Relaxed point defects in NbRhSi (Pnma)

Each is one defect in a periodic cell, named by the atoms that it adds and removes. Nearby atoms may have rearranged, and its site needn't be the most stable one. Unless it was free, the lattice is the bulk crystal's, which may come from another functional.

One Nb vacancy (Nb15Rh16Si16), relaxed in r2SCAN:
47
Lattice="-6.4134 0 7.3064 -6.4134 0 -7.3064 6.4134 -7.4931 0" pbc="T T T"
Si -1.47 -6.556 -6.384
Nb -3.381 -4.676 -6.075
Nb -6.564 -1.004 -4.938
Si -4.674 -2.84 -4.575
Si 1.689 -6.556 -4.462
Rh -2.227 -6.556 -4.096
Rh -2.28 -2.816 -4.127
Rh -4.122 -4.687 -3.189
Rh -4.142 -0.965 -3.214
Si -1.674 -4.718 -2.733
Si -8.088 -0.902 -2.733
Si -1.734 -0.936 -2.749
Nb -6.259 -2.822 -2.397
Nb 0.155 -2.798 -2.397
Nb -3.051 -6.556 -1.253
Nb 3.376 -6.556 -1.276
Nb -3.068 -2.806 -1.282
Si 1.411 -4.745 -0.983
Si -5.002 -0.875 -0.983
Si -4.94 -4.689 -0.899
Rh -7.349 -4.678 -0.454
Rh -0.938 -4.659 -0.468
Rh -7.351 -0.961 -0.468
Rh -0.935 -0.942 -0.454
Rh -5.472 -2.795 0.444
Rh 0.942 -2.825 0.444
Rh -5.494 -6.556 0.5
Rh 0.977 -6.556 0.483
Si -1.433 -6.556 0.881
Si -7.898 -2.784 0.893
Si -1.484 -2.835 0.893
Nb -3.381 -0.944 1.232
Nb -3.367 -4.727 1.275
Nb -9.78 -0.893 1.275
Nb -0.156 -4.697 2.396
Nb -6.564 -4.616 2.369
Nb -6.57 -0.923 2.396
Si -4.674 -2.78 2.731
Si 1.762 -6.556 2.754
Rh -2.289 -6.556 3.182
Rh -2.28 -2.804 3.179
Rh -4.142 -4.655 4.092
Rh -4.122 -0.933 4.117
Si -1.734 -4.684 4.558
Nb 0.162 -6.556 4.922
Nb -3.068 -2.814 6.024
Si -4.94 -0.931 6.408

One Rh vacancy (Nb16Rh15Si16), relaxed in r2SCAN:
47
Lattice="-6.4134 0 7.3064 -6.4134 0 -7.3064 6.4134 -7.4931 0" pbc="T T T"
Si -1.416 -6.556 -6.405
Nb -3.359 -4.693 -6.036
Nb -6.555 -0.893 -4.958
Si -4.69 -2.818 -4.551
Rh -2.289 -6.556 -4.102
Rh -2.267 -2.815 -4.119
Rh -4.131 -4.681 -3.178
Rh -4.138 -0.935 -3.197
Si -1.701 -4.685 -2.764
Si -8.114 -0.935 -2.764
Si -1.736 -0.94 -2.748
Nb 0.197 -6.556 -2.41
Nb -6.247 -2.856 -2.37
Nb 0.166 -2.764 -2.37
Nb -3.084 -6.556 -1.279
Nb 3.377 -6.556 -1.25
Nb -3.069 -2.837 -1.292
Si 1.476 -4.666 -0.9
Si -4.937 -0.954 -0.9
Si -4.977 -4.81 -0.831
Si -11.39 -0.81 -0.831
Rh -7.359 -4.682 -0.46
Rh -0.927 -4.678 -0.47
Rh -7.341 -0.942 -0.47
Rh -0.946 -0.938 -0.46
Rh 0.927 -6.556 0.451
Rh -5.487 -2.855 0.464
Rh 0.927 -2.764 0.464
Si -1.495 -6.556 0.889
Si -7.901 -2.803 0.9
Si -1.488 -2.816 0.9
Nb -3.365 -4.675 1.299
Nb -9.778 -0.945 1.299
Nb -3.359 -0.926 1.271
Nb -6.555 -4.727 2.349
Nb -0.158 -4.691 2.382
Nb -6.571 -0.929 2.382
Si -4.682 -6.556 2.66
Si 1.736 -6.556 2.741
Si -4.69 -2.802 2.755
Rh -2.271 -6.556 3.195
Rh -2.267 -2.805 3.188
Rh -4.138 -4.685 4.11
Rh -4.131 -0.939 4.128
Si -1.736 -4.68 4.558
Nb 0.174 -6.556 4.896
Nb -3.069 -2.783 6.015

One Si vacancy (Nb16Rh16Si15), relaxed in r2SCAN:
47
Lattice="-6.4134 0 7.3064 -6.4134 0 -7.3064 6.4134 -7.4931 0" pbc="T T T"
Si -1.477 -6.556 -6.407
Nb -3.345 -4.654 -6.044
Nb -6.571 -0.941 -4.919
Si -4.735 -2.836 -4.539
Rh -2.278 -6.556 -4.102
Rh -2.285 -2.804 -4.121
Rh -4.15 -4.683 -3.189
Rh -4.136 -0.945 -3.191
Si -1.742 -4.687 -2.757
Si -8.156 -0.933 -2.757
Si -1.726 -0.934 -2.754
Nb 0.18 -6.556 -2.384
Nb 0.131 -2.858 -2.336
Nb -6.282 -2.761 -2.336
Nb 3.369 -6.556 -1.294
Nb -3.05 -2.802 -1.269
Nb -2.972 -6.556 -1.211
Si -4.931 -4.674 -0.899
Si 1.482 -4.691 -0.906
Si -4.931 -0.929 -0.906
Rh -7.341 -4.661 -0.458
Rh -0.927 -0.959 -0.458
Rh -0.98 -4.864 -0.434
Rh -7.393 -0.756 -0.434
Rh -5.473 -6.556 0.449
Rh 0.964 -6.556 0.481
Rh -5.485 -2.794 0.481
Rh 0.929 -2.825 0.481
Si -1.448 -2.879 0.887
Si -7.861 -2.741 0.887
Nb -3.357 -4.664 1.292
Nb -9.771 -0.956 1.292
Nb -3.345 -0.966 1.262
Nb -0.214 -4.85 2.343
Nb -6.627 -0.77 2.343
Nb -6.571 -4.679 2.388
Si -4.67 -6.556 2.728
Si 1.767 -6.556 2.75
Si -4.735 -2.784 2.768
Rh -2.278 -6.556 3.135
Rh -2.285 -2.816 3.186
Rh -4.136 -4.675 4.115
Rh -4.15 -0.937 4.117
Si -1.726 -4.686 4.553
Nb 0.159 -6.556 4.918
Nb -3.05 -2.818 6.037
Si -4.931 -0.946 6.407
